Relaxed point defects in YS (Fm-3m)

Each is one defect in a periodic cell, named by the atoms that it adds and removes. Nearby atoms may have rearranged, and its site needn't be the most stable one. Unless it was free, the lattice is the bulk crystal's, which may come from another functional.

One Y vacancy (S27Y26), relaxed in r2SCAN:
53
Lattice="-8.2887 0 8.2887 0 -8.2887 8.2887 16.5773 16.5773 -16.5773" pbc="T T T"
S 13.825 13.825 -13.825
Y 11.081 11.081 -11.081
Y 13.785 13.785 -11.081
S 13.825 11.041 -11.041
S 11.041 13.825 -11.041
S 8.289 8.289 -8.289
Y 10.983 8.289 -8.289
S 13.788 8.289 -8.289
Y 8.289 10.983 -8.289
S 11.057 11.057 -8.289
S 8.289 13.788 -8.289
Y 8.289 8.289 -5.594
Y 5.497 5.497 -5.497
S 8.289 5.521 -5.521
Y 11.081 5.497 -5.497
S 5.521 8.289 -5.521
S 11.057 8.289 -5.521
Y 5.497 11.081 -5.497
S 8.289 11.057 -5.521
S 2.752 2.752 -2.752
Y 5.497 2.792 -2.792
S 8.289 2.768 -2.768
Y 2.792 5.497 -2.792
S 5.536 5.536 -2.752
S 2.768 8.289 -2.768
S 8.289 8.289 -2.789
Y 8.289 5.557 -2.732
Y 5.557 8.289 -2.732
S 2.789 0 0
Y 5.594 0 0
Y 2.732 2.732 0
S 0 2.789 0
S 5.521 2.768 0
S 2.768 5.521 0
Y 0 5.594 0
Y 5.557 5.557 0
Y 0 -2.732 2.732
Y -2.732 0 2.732
Y 2.732 0 2.732
Y 0 2.732 2.732
S 2.752 -2.752 2.752
S 0 0 2.789
S -2.752 2.752 2.752
S 2.752 2.752 2.752
S 0 -2.768 5.521
S -2.768 0 5.521
Y 0 -5.557 5.557
Y -5.557 0 5.557
Y 0 0 5.594
Y -2.732 -5.557 8.289
S -2.768 -2.768 8.289
Y -5.557 -2.732 8.289
Y -5.497 -5.497 11.081
